Relaxed structures: amorphous C52B31N17 at 2.727 g/cm³

A learned potential made each cell by melting and quenching, and DFT then relaxed it at 0 K.

A cell of the glass, at a fixed density (31 B, 52 C and 17 N atoms), relaxed in r2SCAN+rVV10:
100
Lattice="9.0015 0 0 0 9.0015 0 0 0 9.0015" pbc="T T T"
N 0.194 4.329 0.428
B 5.585 0.397 0.492
B 4.263 5.081 0.746
B 0.384 5.838 0.721
C 4.237 6.627 0.681
B 5.443 2.997 0.757
C 7.759 7.797 0.83
C 6.799 5.518 0.929
N 8.397 2.161 1.083
C 5.517 6.152 1.352
C 8.003 6.389 1.356
C 8.354 3.525 1.513
C 6.866 4.037 1.533
C 4.019 2.902 1.744
C 3.473 4.199 1.728
N 4.893 0.281 1.761
C 7.555 8.803 1.764
C 3.508 0.51 1.899
B 8.203 1.175 2.026
B 3.205 7.029 1.984
N 2.701 8.481 1.95
C 1.838 6.067 2.23
C 3.18 1.866 2.265
C 2.209 4.571 2.272
C 1.851 2.157 2.75
C 1.408 3.493 2.721
C 0.819 6.943 2.789
B 1.494 8.458 2.829
C 8.975 3.766 2.926
C 6.427 3.993 2.937
B 5.557 6.392 2.891
C 8.247 6.423 2.865
B 5.487 0.06 2.987
C 6.943 8.513 3.104
C 1.05 1.04 3.372
C 5.48 4.918 3.354
N 4.089 6.93 3.466
C 6.972 7.063 3.504
C 8.541 1.397 3.559
B 8.57 5.126 3.634
C 8.338 2.835 3.964
C 6.867 3.155 3.973
C 1.993 0.167 4.171
C 7.46 0.467 4.189
N 4.845 0.458 4.263
N 4.581 4.707 4.272
B 3.607 5.737 4.308
B 3.414 0.971 4.426
B 4.299 7.916 4.816
B 6.139 1.109 4.877
C 2.394 5.212 5.049
B 6.646 6.797 5.007
C 6.068 3.012 5.149
C 8.675 5.025 5.243
B 1.051 5.817 5.239
C 8.801 3.401 5.385
B 4.84 3.906 5.519
C 0.822 7.303 5.479
C 1.676 8.506 5.515
B 7.998 8.873 5.492
C 2.393 3.925 5.575
N 5.4 7.25 5.565
C 1.231 3.074 5.682
C 8.486 7.447 5.68
C 3.168 1.741 5.835
C 1.697 1.839 6.014
C 7.74 6.198 5.971
C 3.113 8.214 6.046
C 6.338 2.061 6.171
C 3.574 3.192 6.167
C 1.004 0.615 6.406
B 8.004 2.436 6.425
C 8.486 0.871 6.501
B 4.826 6.346 6.511
C 3.625 0.507 6.565
N 5.329 5.004 6.553
B 3.345 7.101 7.256
C 4.624 0.595 7.444
B 5.627 1.709 7.5
B 7.512 6.567 7.541
N 7.987 2.984 7.796
B 3.362 3.56 7.818
B 5.719 4.673 7.828
B 2.242 6.053 7.936
C 0.96 0.249 7.987
C 8.311 0.476 7.983
N 2.358 4.655 8.11
B 0.537 7.79 8.312
B 8.095 4.216 8.369
N 7.016 5.335 8.405
C 4.224 7.471 8.448
C 7.938 7.946 8.358
N 4.974 8.625 8.41
B 1.807 1.322 8.536
N 2.293 2.548 8.646
N 4.809 3.988 8.72
N 1.088 6.559 8.669
B 7.75 1.819 8.776
B 1.529 3.794 8.839
N 6.115 1.739 8.96

A cell of the glass, at a fixed density (31 B, 52 C and 17 N atoms), relaxed in r2SCAN+rVV10:
100
Lattice="9.0015 0 0 0 9.0015 0 0 0 9.0015" pbc="T T T"
N 5.917 2.058 0.268
C 0.825 2.564 0.311
C 2.23 5.11 0.261
C 2.986 6.356 0.292
C 0.124 1.283 0.443
B 7.039 2.874 0.477
C 0.685 7.394 0.539
C 7.562 6.359 0.621
B 4.503 6.383 0.691
C 2.126 7.605 0.745
C 4.261 0.01 0.793
C 8.972 6.008 0.817
C 2.847 4.009 0.873
C 7.343 7.801 0.929
C 1.941 2.907 1.122
C 4.926 7.843 1.24
B 5.119 1.437 1.425
C 4.159 4.042 1.608
C 4.839 5.273 1.696
B 8.809 8.135 1.667
C 0.133 0.687 1.758
N 7.587 2.822 1.812
B 3.034 8.391 1.772
C 6.135 8.049 2.011
B 7.649 1.379 2.07
C 4.753 2.865 2.267
C 6.28 0.524 2.421
C 1.883 2.39 2.398
B 8.958 5.917 2.367
C 1.118 1.228 2.659
C 5.701 5.624 2.767
B 8.151 3.473 2.924
N 0.089 7.248 2.887
C 6.166 6.991 3.045
N 8.782 4.736 3.135
C 5.63 3.225 3.307
B 3.308 8.135 3.438
B 2.475 2.986 3.718
C 5.883 4.594 3.704
C 6.341 0.79 3.822
N 3.383 6.798 4.037
B 1.437 0.841 4.097
N 7.901 2.595 4.098
C 6.458 2.247 4.188
B 0.583 7.432 4.216
N 2.97 4.248 4.314
B 2.52 5.686 4.287
C 6.509 7.363 4.33
B 0.274 4.984 4.446
N 2.415 1.805 4.562
N 3.897 8.913 4.589
C 6.547 8.789 4.805
B 3.716 1.338 4.908
C 1.097 6.159 4.88
C 6.415 4.948 4.971
C 0.815 8.753 4.961
B 3.974 7.543 5.147
C 6.719 6.325 5.244
N 4.503 2.483 5.35
B 8.704 2.786 5.263
B 3.865 3.833 5.375
N 0.366 3.985 5.416
C 5.968 2.554 5.6
B 8.87 0.311 6.005
C 6.467 3.944 5.963
C 6.597 0.186 6.188
N 0.033 1.816 6.317
B 1.345 4.383 6.391
C 1.416 5.929 6.392
N 4.423 7.001 6.356
B 1.527 8.547 6.434
B 7.138 6.768 6.587
C 6.437 1.58 6.673
N 4.009 4.462 6.708
C 1.373 1.982 6.846
N 1.952 3.208 7.002
B 4.475 5.744 7.041
C 2 0.804 7.159
B 7.239 4.278 7.181
C 1.834 7.241 7.205
C 6.655 8.156 7.266
B 7.844 1.927 7.435
B 3.354 3.295 7.371
N 7.67 5.674 7.374
B 5.064 7.692 7.524
B 8.637 8.516 7.499
B 0.207 5.918 7.551
C 3.285 0.823 7.731
C 3.983 1.995 7.777
B 5.468 1.847 7.961
C 0.496 7.407 8.022
C 7.861 3.346 8.214
N 5.273 6.177 8.296
C 3.897 8.588 8.299
C 2.784 7.514 8.371
C 8.173 0.798 8.487
B 6.683 5.841 8.537
C 7.298 8.638 8.632
C 0.183 3.663 8.751
C 0.735 5.014 8.883

A cell of the glass, at a fixed density (31 B, 52 C and 17 N atoms), relaxed in r2SCAN+rVV10:
100
Lattice="9.0015 0 0 0 9.0015 0 0 0 9.0015" pbc="T T T"
B 6.088 2.906 0.033
B 0.041 6.13 0.048
B 8.215 1.008 0.203
C 0.794 1.609 0.203
C 6.893 5.804 0.338
C 8.429 3.541 0.476
N 5.119 3.893 0.521
N 2.021 8.584 0.542
C 4.575 8.712 0.488
N 2.905 5.08 0.632
C 5.662 7.864 0.731
C 7.329 2.382 0.844
N 8.342 8.527 0.933
B 3.844 3.935 1.076
B 3.225 8.213 1.146
N 0.811 6.482 1.172
B 1.686 5.305 1.309
B 0.818 8.053 1.342
N 1.006 1.931 1.632
C 6.977 6.267 1.843
C 5.701 7.045 1.849
B 0.149 3.301 1.918
N 3.453 2.865 1.995
B 7.598 7.792 2.009
C 7.081 2.357 2.325
N 1.296 4.26 2.293
B 4.398 1.918 2.543
B 2.044 2.847 2.494
C 3.289 7.411 2.536
C 4.599 6.758 2.576
B 1.167 1.005 2.734
N 0.992 8.619 2.753
C 5.952 1.816 2.881
N 8.263 2.92 3.092
C 7.111 5.521 3.243
C 4.606 5.585 3.306
B 1.224 5.306 3.351
C 2.421 6.319 3.542
C 3.527 8.528 3.519
C 3.891 0.855 3.57
C 7.581 8.091 3.553
C 5.778 5.019 3.663
N 1.516 2.009 3.773
C 3.387 5.201 3.816
B 0.21 8.268 3.897
B 7.962 4.26 3.967
B 0.118 2.122 4.23
C 7.563 6.698 4.158
C 6.046 1.161 4.264
C 6.603 8.82 4.38
C 0.284 5.068 4.52
C 5.708 4.003 4.581
C 3.305 4.112 4.695
C 3.414 8.027 4.798
C 4.528 1.046 4.905
C 2.405 6.994 4.94
C 4.506 3.475 5.022
C 6.996 3.653 5.092
B 8.881 6.536 5.079
C 1.004 7.771 5.206
B 6.941 2.074 5.316
N 8.424 1.587 5.384
C 6.404 8.095 5.547
C 2.229 3.865 5.592
C 0.971 4.414 5.566
C 7.2 6.876 5.605
C 4.059 8.848 5.783
C 4.497 2.241 5.871
B 2.962 6.182 6.24
B 8.741 0.725 6.53
N 5.846 2.005 6.544
C 5.33 8.328 6.536
C 1.196 8.816 6.461
B 2.719 0.315 6.645
B 7.013 4.086 6.605
B 8.112 6.327 6.734
C 2.341 3.071 6.781
C 0.387 4.277 6.837
B 4.47 5.377 6.836
C 3.37 2.192 6.921
N 5.604 4.487 7.226
C 8.179 4.854 7.282
B 5.997 0.72 7.429
B 1.17 7.527 7.362
C 6.182 3.08 7.462
N 2.317 6.587 7.47
C 1.152 3.388 7.583
C 7.649 0.525 7.708
B 5.373 7.27 7.688
N 8.862 7.105 7.893
C 3.349 1.135 7.957
N 4.553 6.112 8.185
C 4.659 0.616 8.412
B 3.139 5.989 8.531
B 7.87 8.137 8.47
C 0.504 2.886 8.66
B 5.573 5.059 8.729
C 6.561 7.273 8.704
B 2.055 0.802 8.804
C 8.144 4.928 8.829

A cell of the glass, at a fixed density (31 B, 52 C and 17 N atoms), relaxed in r2SCAN+rVV10:
100
Lattice="9.0015 0 0 0 9.0015 0 0 0 9.0015" pbc="T T T"
B 0.565 0.91 0.176
C 7.134 2.439 0.162
C 8.717 2.563 0.305
C 2.083 1.145 0.385
B 4.173 4.012 0.462
C 4.416 0.328 0.575
B 7.703 8.467 0.729
C 1.375 6.011 0.77
C 8.996 6.117 0.833
C 2.997 0.265 1.02
N 0.002 8.857 1.143
C 3.5 5.236 1.255
B 5.162 8.233 1.488
B 6.683 2.117 1.589
C 2.047 5.133 1.65
C 8.935 3.269 1.79
C 6.691 8.004 1.812
C 1.391 3.809 2.033
C 8.197 5.86 2.033
C 6.859 6.547 2.03
C 7.913 4.394 2.105
B 2.84 8.138 2.106
C 6.511 4.311 2.231
C 5.872 5.611 2.194
N 5.886 3.101 2.279
C 4.416 5.844 2.417
C 4.202 7.415 2.482
B 0.418 8.508 2.507
C 7.522 1.323 2.562
C 8.591 2.13 2.837
C 2.347 3.063 2.776
N 1.729 8.199 2.946
N 3.623 3.473 2.96
B 4.782 2.629 3.061
C 7.15 8.978 3.069
B 1.44 5.017 3.184
B 8.904 5.546 3.444
N 8.404 8.413 3.569
N 4.839 1.368 3.69
B 3.93 4.845 3.699
C 1.862 2.193 3.754
C 0.502 1.992 3.935
C 4.676 7.884 3.903
B 5.8 0.158 3.968
C 2.513 5.173 4.332
B 2.164 7.91 4.35
B 3.712 1.066 4.464
N 6.612 6.219 4.62
B 5.822 7.371 4.739
N 4.896 4.407 4.825
B 8.054 6.341 4.795
N 2.29 6.474 4.843
C 3.59 8.539 4.761
B 6.224 4.875 4.858
C 2.593 1.977 4.965
B 8.725 8.293 4.996
C 0.301 1.869 5.323
N 7.307 4.007 5.281
B 8.57 4.762 5.378
C 2.149 4.285 5.471
N 1.127 8.237 5.501
C 6.247 8.763 5.482
C 7.658 0.153 5.792
C 7.968 1.573 5.789
B 6.938 2.746 5.833
B 4.551 3.432 5.828
C 1.584 1.64 5.992
C 0.87 4.223 5.985
B 1.773 6.941 6.005
C 3.007 3.309 6.094
C 3.884 8.718 6.174
N 5.596 2.569 6.346
C 8.29 6.251 6.307
C 5.254 0.001 6.613
B 1.481 0.202 6.63
N 2.919 8.836 7.084
C 5.464 1.434 7.247
C 2.092 2.622 7.152
B 8.16 0.113 7.328
C 0.907 3.535 7.26
B 7.132 5.831 7.259
C 0.223 6.344 7.425
C 1.555 6.597 7.439
N 5.907 6.539 7.605
B 5.972 8.005 7.607
N 0.457 0.355 7.72
C 8.914 3.56 8.169
C 7.773 4.63 8.158
B 6.641 1.256 8.283
B 3.257 0.385 8.382
C 2.737 2.061 8.447
B 4.981 5.803 8.391
C 7.072 8.777 8.37
B 4.572 1.583 8.55
C 8.521 5.875 8.565
C 2.215 6.338 8.653
B 6.632 3.887 8.791
N 5.381 4.52 8.876
N 3.828 2.774 8.955
C 3.537 6.023 8.99
